Relaxed structures from a DFT study of Sn on C's site at the perfect 60° dislocation in C (Fd-3m)

They can include metastable forms and reference structures, such as a clean host or a free molecule. Learned potentials proposed many of the starting structures, and made any amorphous part.

The defect in the dipole's cell (C575Sn, charge -1, net moment 1 μB), relaxed in r2SCAN:
576
Lattice="12.0139 -12.4428 -0.6618 14.2418 12.4428 0.4701 0 0 10.0687" pbc="T T T"
C 15.638 -0.217 -0.073
C 16.985 0.377 -0.073
C 12.994 -10.64 0.029
C 14.516 -10.136 0.045
C 10.164 -2.404 0.026
C 14.451 -2.336 0.016
C 11.534 -1.85 -0.015
C 15.858 -1.787 0.016
C 10.162 -10.097 0.066
C 10.255 -8.56 0.102
C 14.615 -8.585 0.075
C 16.13 -8.09 0.105
C 11.711 -8.05 0.083
C 11.74 -6.508 0.09
C 16.142 -6.507 0.108
C 8.882 -6.014 0.149
C 13.187 -5.987 0.078
C 17.632 -5.978 0.147
C 8.867 -4.513 0.131
C 13.147 -4.433 0.059
C 17.592 -4.369 0.124
C 10.259 -3.952 0.079
C 14.581 -3.9 0.055
C 7.421 -2.126 0.141
C 7.45 -6.498 0.224
C 19.092 -3.787 0.166
C 18.944 -2.165 0.158
C 7.204 -0.687 0.196
C 6.02 -4.051 0.328
C 20.93 -1.637 0.336
C 4.59 -4.481 0.397
C 6.044 -2.595 0.36
C 25.536 -0.256 0.443
C 21.221 -0.114 0.392
C 3.345 -1.871 0.526
C 22.729 0.323 0.452
C 3.584 -0.317 0.634
C 0.785 0.256 0.644
C 22.947 1.866 0.554
C 5.089 0.115 0.696
C 20.222 2.572 0.712
C 20.242 4.028 0.743
C 21.676 4.46 0.675
C 5.446 1.658 0.755
C 18.81 6.476 0.846
C 19.057 0.655 0.866
C 7.197 2.148 0.903
C 18.839 2.097 0.921
C 7.137 3.773 0.883
C 8.644 4.351 0.935
C 17.387 4.492 0.934
C 8.618 5.953 0.918
C 17.378 5.994 0.919
C 10.324 1.782 1.042
C 11.75 2.337 1.044
C 16.065 2.406 1.037
C 11.649 3.895 1.003
C 15.984 3.945 0.986
C 13.092 4.426 1.002
C 13.067 5.978 0.989
C 10.114 6.498 0.96
C 14.521 6.498 0.979
C 14.566 8.04 0.991
C 10.142 8.084 0.97
C 16.024 8.549 0.972
C 11.674 8.579 1.005
C 16.136 10.092 1.013
C 9.225 -0.34 1.143
C 10.574 0.224 1.127
C 14.686 1.849 1.071
C 11.82 10.135 1.052
C 13.328 10.637 1.06
C 13.677 -1.823 1.243
C 13.49 -0.258 1.174
C 17.843 -0.11 1.207
C 14.881 0.29 1.157
C 10.828 -10.625 1.302
C 12.313 -10.115 1.299
C 12.414 -8.569 1.33
C 13.898 -8.058 1.334
C 13.921 -6.503 1.339
C 10.987 -4.456 1.337
C 15.348 -4.411 1.33
C 12.398 -3.92 1.309
C 16.812 -3.858 1.35
C 12.283 -2.362 1.261
C 16.687 -2.284 1.307
C 9.436 -1.922 1.282
C 18.186 -1.676 1.35
C 9.561 -8.038 1.382
C 9.59 -6.519 1.392
C 18.386 -6.503 1.433
C 11.018 -5.996 1.356
C 15.393 -5.984 1.351
C 8.163 -4.056 1.418
C 8.125 -2.589 1.359
C 6.731 -6.011 1.524
C 6.736 -4.535 1.535
C 19.865 -4.307 1.466
C 21.417 -3.81 1.554
C 21.523 -2.238 1.607
C 23.137 -1.767 1.649
C 20.521 0.516 1.603
C 3.9 -3.949 1.693
C 3.971 -2.431 1.742
C 5.37 -2.018 1.703
C 23.361 -0.224 1.697
C 24.873 0.272 1.714
C 22.287 2.41 1.847
C 7.131 -0.628 1.897
C 5.667 -0.502 1.936
C 1.443 -0.274 1.892
C 2.957 0.224 1.914
C 20.857 1.99 1.88
C 22.362 3.928 1.895
C 3.186 1.767 1.963
C 4.775 2.237 2.01
C 4.85 3.813 2.039
C 6.379 4.311 2.106
C 19.526 4.501 2.057
C 19.528 5.98 2.067
C 7.862 6.5 2.142
C 8.032 1.681 2.225
C 18.163 2.478 2.237
C 9.417 3.851 2.22
C 18.112 3.994 2.179
C 10.885 4.406 2.244
C 15.253 4.451 2.243
C 10.856 5.98 2.231
C 15.235 5.985 2.228
C 12.337 6.496 2.246
C 16.668 6.506 2.193
C 16.707 8.022 2.207
C 8.335 0.149 2.301
C 12.523 1.821 2.326
C 16.817 1.901 2.3
C 9.513 2.283 2.259
C 13.929 2.361 2.311
C 13.835 3.914 2.267
C 12.377 8.051 2.259
C 13.869 8.562 2.263
C 13.998 10.111 2.3
C 15.479 10.619 2.297
C 11.329 -0.287 2.418
C 15.683 -0.224 2.446
C 12.714 0.26 2.402
C 17.09 0.357 2.435
C 12.992 -10.64 2.545
C 10.164 -2.406 2.547
C 14.451 -2.336 2.515
C 11.531 -1.851 2.505
C 15.868 -1.788 2.512
C 10.156 -10.1 2.578
C 14.513 -10.134 2.561
C 10.252 -8.561 2.617
C 14.614 -8.584 2.591
C 11.71 -8.051 2.599
C 16.129 -8.088 2.622
C 11.738 -6.509 2.606
C 16.14 -6.506 2.624
C 13.185 -5.987 2.594
C 13.144 -4.433 2.574
C 17.588 -4.364 2.637
C 10.258 -3.955 2.601
C 14.576 -3.901 2.567
C 18.987 -2.159 2.646
C 7.384 -2.048 2.571
C 7.448 -6.506 2.743
C 8.882 -6.021 2.675
C 17.63 -5.973 2.662
C 8.867 -4.522 2.659
C 19.094 -3.773 2.681
C 6.023 -4.032 2.84
C 4.592 -4.472 2.911
C 6.042 -2.557 2.862
C 20.833 -1.652 2.865
C 21.104 -0.126 2.89
C 3.354 -1.872 3.048
C 25.534 -0.256 2.955
C 22.693 0.32 2.952
C 22.935 1.862 3.063
C 3.611 -0.323 3.167
C 5.191 0.115 3.233
C 0.78 0.256 3.158
C 20.222 2.529 3.245
C 21.672 4.449 3.195
C 5.479 1.66 3.277
C 20.239 4.005 3.265
C 7.192 2.142 3.421
C 7.138 3.776 3.401
C 8.639 4.357 3.447
C 17.385 4.5 3.44
C 8.61 5.974 3.429
C 17.377 5.999 3.427
C 18.812 6.482 3.361
C 18.874 2.014 3.527
C 16.063 2.408 3.538
C 11.647 3.893 3.519
C 15.983 3.947 3.492
C 13.091 4.425 3.519
C 13.066 5.978 3.505
C 10.108 6.506 3.476
C 14.521 6.498 3.495
C 14.566 8.04 3.508
C 10.128 8.094 3.49
C 16.025 8.548 3.49
C 11.664 8.582 3.518
C 16.139 10.092 3.533
C 10.527 0.222 3.633
C 10.314 1.777 3.556
C 14.684 1.85 3.578
C 11.746 2.333 3.56
C 11.802 10.135 3.553
C 13.321 10.637 3.566
C 9.135 -0.362 3.651
C 13.488 -0.257 3.676
C 14.874 0.289 3.658
C 10.827 -10.624 3.815
C 12.312 -10.115 3.815
C 12.414 -8.569 3.846
C 15.339 -4.417 3.843
C 12.399 -3.92 3.825
C 12.283 -2.362 3.773
C 16.642 -2.292 3.78
C 9.417 -1.908 3.791
C 13.674 -1.823 3.75
C 18.101 -1.718 3.79
C 17.873 -0.158 3.763
C 13.896 -8.06 3.85
C 9.566 -8.038 3.899
C 9.593 -6.523 3.91
C 13.919 -6.505 3.856
C 18.382 -6.502 3.948
C 11.02 -5.996 3.873
C 15.387 -5.988 3.867
C 10.989 -4.458 3.854
C 8.144 -4.019 3.921
C 16.79 -3.867 3.855
C 8.089 -2.505 3.86
C 6.731 -6.006 4.037
C 6.733 -4.526 4.047
C 19.852 -4.294 3.987
C 21.414 -3.796 4.084
C 21.544 -2.219 4.143
C 23.145 -1.767 4.147
C 3.907 -3.946 4.212
C 5.414 -2.01 4.229
C 23.36 -0.221 4.202
C 24.872 0.273 4.221
C 20.619 0.473 4.188
C 19.129 0.572 4.21
C 3.992 -2.425 4.264
C 1.439 -0.273 4.401
C 2.947 0.224 4.421
C 20.901 1.991 4.407
C 22.309 2.415 4.368
C 22.37 3.929 4.413
C 5.764 -0.536 4.515
C 3.184 1.768 4.474
C 4.775 2.241 4.522
C 4.848 3.814 4.553
C 6.377 4.313 4.621
C 19.522 4.509 4.569
C 19.529 5.986 4.58
C 18.125 2.562 4.733
C 9.415 3.846 4.733
C 18.093 4.03 4.681
C 10.856 5.978 4.745
C 15.238 5.983 4.745
C 7.857 6.505 4.658
C 16.672 6.501 4.711
C 16.71 8.022 4.725
C 8.031 1.658 4.753
C 12.525 1.821 4.841
C 16.788 1.925 4.793
C 9.511 2.275 4.774
C 13.931 2.36 4.826
C 13.837 3.913 4.784
C 10.885 4.403 4.759
C 15.257 4.446 4.759
C 12.337 6.495 4.76
C 12.379 8.051 4.771
C 13.869 8.562 4.775
C 13.998 10.111 4.808
C 15.475 10.619 4.808
C 11.33 -0.288 4.928
C 15.62 -0.215 4.94
C 8.387 0.105 4.889
C 12.717 0.261 4.909
C 16.969 0.378 4.907
C 14.434 -2.336 5.024
C 18.721 -2.204 5.045
C 11.534 -1.85 5.018
C 15.827 -1.787 5.012
C 12.994 -10.641 5.061
C 10.167 -10.092 5.099
C 14.514 -10.137 5.078
C 10.258 -8.558 5.136
C 14.614 -8.587 5.108
C 16.126 -8.093 5.139
C 11.712 -8.048 5.117
C 11.74 -6.508 5.124
C 16.136 -6.514 5.141
C 13.185 -5.987 5.112
C 13.144 -4.434 5.092
C 10.259 -3.953 5.113
C 14.574 -3.901 5.084
C 10.164 -2.404 5.06
C 8.882 -6.015 5.183
C 17.618 -5.984 5.178
C 8.867 -4.513 5.166
C 17.57 -4.384 5.15
C 19.03 -3.776 5.178
C 7.421 -2.127 5.176
C 7.204 -0.687 5.231
C 7.45 -6.5 5.258
C 4.589 -4.481 5.431
C 6.019 -4.052 5.362
C 6.044 -2.595 5.395
C 21.064 -1.6 5.443
C 21.261 -0.11 5.436
C 25.538 -0.256 5.469
C 22.747 0.341 5.485
C 3.344 -1.871 5.558
C 22.958 1.872 5.586
C 3.583 -0.317 5.668
C 5.089 0.114 5.73
C 0.785 0.256 5.673
C 20.219 2.563 5.745
C 21.675 4.457 5.709
C 5.445 1.658 5.789
C 20.241 4.023 5.776
C 19.023 0.643 5.861
C 7.196 2.148 5.936
C 7.137 3.773 5.913
C 8.619 5.953 5.935
C 18.81 6.475 5.88
C 18.835 2.087 5.953
C 11.65 3.895 6.036
C 15.985 3.941 6.017
C 8.643 4.351 5.957
C 13.093 4.426 6.035
C 17.387 4.489 5.968
C 13.067 5.978 6.021
C 17.378 5.992 5.953
C 10.115 6.499 5.988
C 14.521 6.497 6.011
C 14.566 8.04 6.022
C 10.146 8.088 6.002
C 16.024 8.549 6.005
C 11.679 8.581 6.03
C 16.134 10.092 6.044
C 17.917 -1.581 6.121
C 10.325 1.782 6.075
C 14.685 1.848 6.102
C 11.751 2.337 6.077
C 16.066 2.4 6.062
C 11.832 10.136 6.06
C 13.332 10.636 6.076
C 9.226 -0.341 6.177
C 13.488 -0.257 6.205
C 17.757 -0.078 6.154
C 10.575 0.224 6.162
C 14.874 0.292 6.184
C 10.838 -10.62 6.334
C 12.316 -10.113 6.333
C 12.4 -3.919 6.344
C 12.287 -2.361 6.296
C 16.601 -2.263 6.301
C 9.438 -1.922 6.317
C 13.68 -1.82 6.274
C 12.416 -8.568 6.364
C 13.897 -8.059 6.368
C 9.564 -8.036 6.416
C 9.591 -6.518 6.427
C 13.92 -6.504 6.374
C 11.02 -5.994 6.391
C 15.389 -5.988 6.386
C 10.989 -4.455 6.372
C 15.346 -4.412 6.366
C 16.801 -3.86 6.378
C 8.126 -2.589 6.394
C 18.383 -6.514 6.461
C 19.873 -4.371 6.489
C 8.163 -4.056 6.453
C 6.731 -6.012 6.558
C 6.737 -4.536 6.569
C 21.468 -3.809 6.593
C 21.723 -2.201 6.64
C 20.562 0.513 6.647
C 3.899 -3.949 6.727
C 5.369 -2.018 6.737
C 23.219 -1.773 6.677
C 23.402 -0.21 6.727
C 24.888 0.276 6.745
C 3.969 -2.431 6.776
C 7.131 -0.628 6.932
C 1.442 -0.274 6.925
C 2.956 0.223 6.948
C 20.859 1.99 6.917
C 22.294 2.414 6.881
C 22.364 3.93 6.929
C 5.666 -0.502 6.97
C 3.185 1.766 6.997
C 4.773 2.236 7.043
C 4.847 3.809 7.072
C 6.377 4.307 7.138
C 19.526 4.499 7.091
C 19.528 5.979 7.101
C 18.112 3.989 7.213
C 7.877 6.474 7.15
C 16.668 6.504 7.227
C 16.706 8.021 7.241
C 8.335 0.149 7.335
C 8.032 1.681 7.259
C 16.813 1.898 7.335
C 9.513 2.284 7.292
C 13.931 2.36 7.345
C 18.161 2.47 7.27
C 9.418 3.851 7.251
C 13.836 3.913 7.301
C 10.888 4.405 7.276
C 15.255 4.446 7.277
C 10.859 5.976 7.262
C 15.236 5.983 7.262
C 12.34 6.495 7.278
C 12.385 8.051 7.289
C 13.873 8.561 7.294
C 14 10.111 7.329
C 15.478 10.619 7.328
C 12.718 0.26 7.438
C 12.525 1.821 7.361
Sn 19.26 -1.979 7.523
C 11.537 -1.85 7.542
C 11.332 -0.287 7.454
C 15.671 -0.219 7.482
C 17.06 0.363 7.453
C 12.993 -10.64 7.58
C 10.169 -10.089 7.613
C 14.512 -10.136 7.596
C 14.613 -8.587 7.626
C 11.713 -8.047 7.634
C 11.741 -6.506 7.642
C 13.188 -5.985 7.63
C 13.148 -4.431 7.611
C 10.26 -3.954 7.636
C 14.583 -3.898 7.607
C 10.167 -2.406 7.583
C 14.455 -2.332 7.564
C 7.384 -2.048 7.606
C 15.864 -1.775 7.556
C 10.259 -8.555 7.652
C 16.125 -8.094 7.656
C 16.136 -6.519 7.659
C 8.883 -6.02 7.71
C 17.616 -5.996 7.696
C 8.869 -4.521 7.694
C 17.598 -4.405 7.678
C 19.121 -3.999 7.73
C 7.449 -6.505 7.778
C 4.591 -4.472 7.945
C 6.022 -4.032 7.874
C 6.042 -2.557 7.896
C 21.171 -1.577 7.921
C 21.246 -0.073 7.94
C 25.543 -0.255 7.992
C 22.747 0.359 7.992
C 3.352 -1.872 8.083
C 22.959 1.88 8.099
C 3.609 -0.323 8.202
C 0.783 0.256 8.194
C 21.674 4.45 8.229
C 5.19 0.115 8.268
C 5.478 1.659 8.311
C 20.223 2.534 8.279
C 20.239 4.008 8.3
C 7.139 3.774 8.435
C 18.812 6.482 8.395
C 7.193 2.143 8.455
C 15.984 3.943 8.53
C 8.644 4.354 8.48
C 17.386 4.498 8.475
C 8.621 5.96 8.462
C 13.068 5.977 8.54
C 17.377 5.998 8.461
C 10.119 6.497 8.509
C 14.522 6.497 8.53
C 14.567 8.04 8.542
C 10.158 8.081 8.521
C 16.025 8.548 8.524
C 10.315 1.779 8.591
C 14.686 1.849 8.618
C 18.875 2.014 8.563
C 11.748 2.333 8.595
C 16.065 2.402 8.581
C 11.649 3.893 8.554
C 13.092 4.424 8.554
C 11.687 8.578 8.555
C 11.847 10.134 8.599
C 16.136 10.092 8.568
C 13.338 10.635 8.609
C 9.136 -0.361 8.686
C 13.493 -0.256 8.718
C 10.528 0.223 8.668
C 14.88 0.291 8.702
C 12.29 -2.361 8.814
C 9.418 -1.908 8.825
C 13.684 -1.821 8.796
C 10.831 -10.621 8.853
C 12.314 -10.114 8.851
C 12.415 -8.568 8.882
C 13.898 -8.059 8.886
C 9.568 -8.035 8.934
C 9.594 -6.522 8.945
C 13.921 -6.503 8.892
C 11.021 -5.995 8.908
C 15.393 -5.987 8.903
C 10.991 -4.456 8.889
C 15.352 -4.412 8.883
C 12.402 -3.919 8.862
C 16.816 -3.864 8.904
C 8.09 -2.504 8.894
C 16.664 -2.281 8.879
C 17.853 -0.136 8.872
C 18.386 -6.514 8.988
C 19.877 -4.369 9.028
C 8.144 -4.018 8.955
C 6.732 -6.005 9.071
C 6.733 -4.526 9.081
C 21.449 -3.816 9.105
C 18.026 -1.624 9.053
C 3.907 -3.946 9.246
C 21.645 -2.22 9.177
C 23.185 -1.77 9.216
C 23.381 -0.215 9.248
C 20.641 0.49 9.215
C 19.135 0.588 9.232
C 3.991 -2.425 9.298
C 5.413 -2.01 9.263
C 24.881 0.276 9.264
C 1.44 -0.273 9.438
C 20.904 2.002 9.441
C 22.313 2.421 9.403
C 22.372 3.933 9.449
C 5.764 -0.536 9.549
C 2.947 0.224 9.458
C 3.183 1.767 9.509
C 4.775 2.24 9.558
C 4.848 3.812 9.589
C 19.523 4.511 9.603
C 19.529 5.987 9.614
C 18.093 4.032 9.716
C 6.378 4.309 9.659
C 7.878 6.474 9.713
C 16.672 6.501 9.745
C 8.031 1.658 9.788
C 9.511 2.276 9.811
C 18.126 2.563 9.774
C 9.416 3.848 9.771
C 13.837 3.913 9.819
C 10.886 4.402 9.795
C 15.257 4.446 9.795
C 10.859 5.975 9.782
C 15.238 5.983 9.78
C 12.339 6.494 9.798
C 12.384 8.049 9.811
C 16.71 8.022 9.759
C 13.872 8.561 9.815
C 15.476 10.619 9.849
C 8.387 0.106 9.924
C 12.719 0.261 9.947
C 12.526 1.821 9.878
C 16.791 1.926 9.855
C 13.932 2.36 9.863
C 14.001 10.111 9.853
C 11.331 -0.287 9.963
